Relaxed structures from a DFT study of SiMe3(NMe2) adsorbed on fluorinated monoclinic HfO2(001), with 7.6 bridging F per nm²

They can include metastable forms and reference structures, such as a clean host or a free molecule. Learned potentials proposed many of the starting structures, and made any amorphous part.

A slab (C5F16H15Hf32NO56Si), relaxed in r2SCAN+rVV10 with the first 28 atoms held:
126
Lattice="10.179 0 0 0 10.3684 0 0 0 31" pbc="T T F"
F 4.031 1.17 5
F 9.121 1.17 5
F 4.032 6.354 5
F 9.121 6.354 5
O 4.256 3.743 5.235
O 9.346 3.743 5.235
O 4.256 8.927 5.235
O 9.346 8.927 5.235
F 1.398 0.967 5.609
F 6.487 0.967 5.609
F 1.398 6.151 5.609
F 6.488 6.151 5.609
Hf 3.034 4.912 6.149
Hf 8.123 4.912 6.149
Hf 3.034 10.096 6.149
Hf 8.123 10.096 6.149
Hf 0.001 2.387 6.374
Hf 5.09 2.387 6.374
Hf 0.001 7.572 6.374
Hf 5.09 7.572 6.374
O 1.676 3.53 6.748
O 6.765 3.53 6.748
O 1.676 8.714 6.748
O 6.765 8.714 6.748
O 3.606 1.24 7.465
O 8.695 1.24 7.466
O 3.606 6.424 7.466
O 8.695 6.424 7.465
O 4.038 3.889 7.769
O 9.127 3.889 7.767
O 4.034 9.074 7.778
O 9.13 9.073 7.768
O 0.854 1.599 8.265
O 5.938 1.599 8.268
O 0.85 6.787 8.263
O 5.943 6.781 8.264
Hf 2.464 2.774 8.666
Hf 7.55 2.772 8.661
Hf 2.453 7.964 8.672
Hf 7.551 7.958 8.662
Hf 4.704 0.227 9.118
Hf 9.812 0.22 9.117
Hf 4.704 5.411 9.111
Hf 9.794 5.411 9.108
O 1.272 4.221 9.441
O 6.362 9.408 9.441
O 6.352 4.213 9.451
O 1.284 9.409 9.465
O 3.138 1.322 10.064
O 8.234 1.324 10.054
O 3.138 6.513 10.054
O 8.226 6.507 10.053
O 3.615 3.834 10.344
O 8.697 3.848 10.335
O 8.713 9.026 10.335
O 3.621 9.039 10.371
O 0.4 6.14 10.94
O 0.395 0.943 10.965
O 5.479 0.941 10.969
O 5.473 6.129 10.955
Hf 2.056 4.949 11.273
Hf 7.127 4.937 11.283
Hf 2.076 10.149 11.334
Hf 7.141 10.123 11.276
Hf 9.371 2.398 11.717
Hf 4.296 7.597 11.743
Hf 9.395 7.585 11.722
Hf 4.277 2.382 11.755
O 0.804 3.578 12.101
O 5.903 3.551 12.138
O 0.848 8.733 12.119
O 5.945 8.71 12.095
O 7.776 1.282 12.634
O 2.711 6.481 12.637
O 7.813 6.461 12.629
O 2.703 1.315 12.66
O 8.241 3.929 12.917
O 3.151 3.952 12.908
O 8.266 9.118 12.907
O 3.185 9.154 13.001
O 10.12 1.679 13.63
O 5.084 6.818 13.646
O 5.034 1.668 13.729
O 10.159 6.835 13.652
Hf 1.642 2.781 13.973
Hf 6.749 2.767 14.008
Hf 1.677 7.95 13.997
Hf 6.781 7.929 13.983
Hf 8.807 0.266 14.235
Hf 3.722 5.446 14.243
Hf 8.811 5.439 14.247
Hf 3.722 0.287 14.487
F 5.395 9.325 14.691
F 0.274 9.406 14.729
F 0.281 4.227 14.771
F 5.382 4.239 14.768
O 2.308 1.413 15.177
O 7.588 1.421 15.182
O 2.505 6.601 15.183
O 7.591 6.596 15.182
F 2.745 3.97 15.374
F 7.823 3.977 15.389
F 2.651 9.127 15.446
F 7.849 9.159 15.374
H 5.301 2.337 16.421
H 6.434 0.253 16.651
H 0.953 10.291 16.849
N 4.343 0.502 16.889
H 3.612 2.5 16.919
C 4.537 1.961 17.103
H 5.57 9.141 17.089
H 3.251 7.881 17.338
C 5.63 10.212 17.256
H 1.254 1.487 17.613
C 1.349 0.407 17.737
H 4.895 2.165 18.116
Si 3.1 10.265 18.102
H 5.866 0.024 18.311
C 3.267 8.417 18.286
H 0.744 0.113 18.601
H 4.173 8.148 18.832
H 2.417 8.06 18.876
C 3.517 0.666 19.763
H 3.268 1.728 19.808
H 4.557 0.547 20.068
H 2.904 0.161 20.515

A slab (C5F16H15Hf32NO56Si), relaxed in r2SCAN+rVV10 with the first 28 atoms held:
126
Lattice="10.179 0 0 0 10.3684 0 0 0 31" pbc="T T F"
F 4.031 1.17 5
F 9.121 1.17 5
F 4.032 6.354 5
F 9.121 6.354 5
O 4.256 3.743 5.235
O 9.346 3.743 5.235
O 4.256 8.927 5.235
O 9.346 8.927 5.235
F 1.398 0.967 5.609
F 6.487 0.967 5.609
F 1.398 6.151 5.609
F 6.488 6.151 5.609
Hf 3.034 4.912 6.149
Hf 8.123 4.912 6.149
Hf 3.034 10.096 6.149
Hf 8.123 10.096 6.149
Hf 0.001 2.387 6.374
Hf 5.09 2.387 6.374
Hf 0.001 7.572 6.374
Hf 5.09 7.572 6.374
O 1.676 3.53 6.748
O 6.765 3.53 6.748
O 1.676 8.714 6.748
O 6.765 8.714 6.748
O 3.606 1.24 7.465
O 8.695 1.24 7.466
O 3.606 6.424 7.466
O 8.695 6.424 7.465
O 4.034 3.891 7.777
O 9.131 3.889 7.768
O 4.038 9.073 7.768
O 9.127 9.074 7.767
O 0.85 1.602 8.263
O 5.941 1.599 8.267
O 0.854 6.783 8.266
O 5.937 6.786 8.27
Hf 2.454 2.78 8.671
Hf 7.552 2.775 8.662
Hf 2.464 7.957 8.666
Hf 7.55 7.957 8.661
Hf 4.705 0.226 9.112
Hf 9.793 0.227 9.108
Hf 4.704 5.411 9.118
Hf 9.812 5.404 9.117
O 6.364 4.227 9.438
O 1.272 9.406 9.44
O 1.284 4.223 9.466
O 6.354 9.399 9.451
O 3.138 1.329 10.053
O 8.225 1.323 10.054
O 3.138 6.506 10.065
O 8.233 6.508 10.053
O 8.714 3.842 10.336
O 3.616 9.018 10.341
O 8.697 9.034 10.334
O 3.622 3.854 10.367
O 0.4 0.955 10.941
O 5.468 0.938 10.963
O 0.394 6.126 10.964
O 5.477 6.12 10.973
Hf 7.142 4.937 11.276
Hf 2.076 4.963 11.333
Hf 2.057 10.134 11.27
Hf 7.128 10.122 11.284
Hf 4.297 2.416 11.742
Hf 9.396 2.4 11.725
Hf 9.368 7.581 11.714
Hf 4.282 7.569 11.754
O 0.849 3.548 12.123
O 5.954 3.515 12.087
O 5.911 8.728 12.137
O 0.804 8.759 12.098
O 2.712 1.301 12.635
O 7.813 1.275 12.632
O 7.775 6.462 12.634
O 2.705 6.506 12.663
O 8.268 3.929 12.909
O 3.151 9.142 12.899
O 8.244 9.113 12.92
O 3.184 3.977 12.989
O 10.116 6.867 13.619
O 5.072 1.653 13.659
O 10.158 1.655 13.656
O 5.021 6.873 13.739
Hf 6.779 2.747 13.986
Hf 1.691 2.756 13.999
Hf 6.754 7.943 14.012
Hf 1.639 7.959 13.962
Hf 3.723 0.257 14.239
Hf 8.813 0.254 14.25
Hf 8.822 5.439 14.23
Hf 3.704 5.482 14.485
F 0.311 4.229 14.735
F 5.423 4.192 14.66
F 0.299 9.415 14.768
F 5.403 9.442 14.757
O 2.475 1.373 15.178
O 7.586 1.407 15.181
O 2.236 6.548 15.169
O 7.612 6.594 15.177
F 2.758 3.884 15.437
F 7.861 3.967 15.38
F 2.792 9.105 15.362
F 7.836 9.151 15.393
H 5.985 7.004 16.539
H 4.422 7.887 16.469
H 6.102 4.739 16.749
N 4.275 5.806 16.866
H 0.976 4.706 16.961
C 4.991 7.109 16.973
H 1.333 7.721 17.194
H 4.712 3.773 17.288
C 5.2 4.747 17.356
H 2.01 3.582 17.843
C 1.579 4.584 17.858
Si 2.848 5.927 18.038
H 5.135 7.406 18.02
C 2.022 7.599 18.026
H 2.715 8.44 18.01
H 5.493 4.927 18.393
H 0.922 4.653 18.731
H 1.446 7.669 18.955
C 3.571 5.732 19.765
H 3.886 4.71 19.98
H 4.409 6.397 19.981
H 2.775 5.979 20.473

A slab (C5F16H15Hf32NO56Si), relaxed in r2SCAN+rVV10 with the first 28 atoms held:
126
Lattice="10.179 0 0 0 10.3684 0 0 0 31" pbc="T T F"
F 4.031 1.17 5
F 9.121 1.17 5
F 4.032 6.354 5
F 9.121 6.354 5
O 4.256 3.743 5.235
O 9.346 3.743 5.235
O 4.256 8.927 5.235
O 9.346 8.927 5.235
F 1.398 0.967 5.609
F 6.487 0.967 5.609
F 1.398 6.151 5.609
F 6.488 6.151 5.609
Hf 3.034 4.912 6.149
Hf 8.123 4.912 6.149
Hf 3.034 10.096 6.149
Hf 8.123 10.096 6.149
Hf 0.001 2.387 6.374
Hf 5.09 2.387 6.374
Hf 0.001 7.572 6.374
Hf 5.09 7.572 6.374
O 1.676 3.53 6.748
O 6.765 3.53 6.748
O 1.676 8.714 6.748
O 6.765 8.714 6.748
O 3.606 1.24 7.465
O 8.695 1.24 7.466
O 3.606 6.424 7.466
O 8.695 6.424 7.465
O 4.045 3.889 7.769
O 9.123 3.892 7.777
O 4.039 9.072 7.762
O 9.127 9.071 7.763
O 0.851 1.605 8.264
O 5.941 1.599 8.26
O 0.842 6.79 8.277
O 5.948 6.777 8.267
Hf 2.462 2.777 8.661
Hf 7.541 2.784 8.671
Hf 2.462 7.953 8.655
Hf 7.556 7.956 8.666
Hf 4.699 0.226 9.102
Hf 9.795 0.226 9.106
Hf 4.732 5.4 9.124
Hf 9.793 5.408 9.125
O 1.281 4.238 9.427
O 1.271 9.406 9.43
O 6.348 9.39 9.444
O 6.378 4.223 9.481
O 3.135 1.32 10.047
O 8.221 1.329 10.049
O 3.148 6.504 10.05
O 8.216 6.506 10.099
O 3.627 3.838 10.335
O 3.606 9.026 10.327
O 8.699 9.018 10.322
O 8.715 3.858 10.363
O 0.375 0.93 10.947
O 5.489 0.955 10.929
O 0.378 6.103 10.984
O 5.487 6.127 10.982
Hf 7.15 10.143 11.25
Hf 2.058 4.933 11.277
Hf 2.031 10.121 11.267
Hf 7.176 4.955 11.365
Hf 4.314 2.398 11.72
Hf 9.387 2.426 11.739
Hf 4.257 7.57 11.709
Hf 9.35 7.554 11.759
O 0.897 3.481 12.057
O 5.951 3.533 12.112
O 0.803 8.719 12.097
O 5.868 8.782 12.132
O 2.741 1.268 12.618
O 7.807 1.29 12.622
O 2.688 6.466 12.619
O 7.723 6.508 12.762
O 3.191 3.94 12.915
O 3.134 9.11 12.9
O 8.226 9.14 12.86
O 8.301 3.943 12.985
O 0.013 1.609 13.622
O 5.086 1.632 13.642
O 5.004 6.874 13.647
O 10.049 6.917 13.688
Hf 6.713 7.965 13.893
Hf 1.722 2.699 13.959
Hf 6.795 2.763 13.986
Hf 1.627 7.946 13.986
Hf 3.744 0.226 14.23
Hf 8.823 0.258 14.209
Hf 3.689 5.445 14.274
F 0.313 4.084 14.587
Hf 8.927 5.478 14.648
F 5.388 4.2 14.679
F 0.325 9.45 14.75
F 5.406 9.406 14.784
O 2.33 6.52 15.115
O 2.508 1.352 15.168
O 7.607 1.385 15.168
F 7.898 9.063 15.285
F 2.77 3.914 15.375
O 7.247 6.59 15.425
F 2.798 9.08 15.371
F 7.758 3.931 15.454
H 4.285 6.984 16.188
N 9.798 5.817 16.446
H 9.534 7.906 16.419
H 4.574 5.223 16.592
C 4.785 6.269 16.847
H 10.15 3.805 16.974
Si 6.618 6.593 17.006
C 10.044 7.133 16.994
H 0.942 7.36 17.008
H 1.379 4.874 17.131
C 0.291 4.811 17.247
H 6.207 9.041 17.23
H 7.403 4.328 17.716
H 4.293 6.418 17.812
C 6.751 8.279 17.788
H 7.776 8.624 17.907
H 9.692 7.208 18.034
C 7.283 5.31 18.171
H 0.057 4.948 18.312
H 8.232 5.599 18.618
H 6.302 8.207 18.783
H 6.55 5.222 18.98
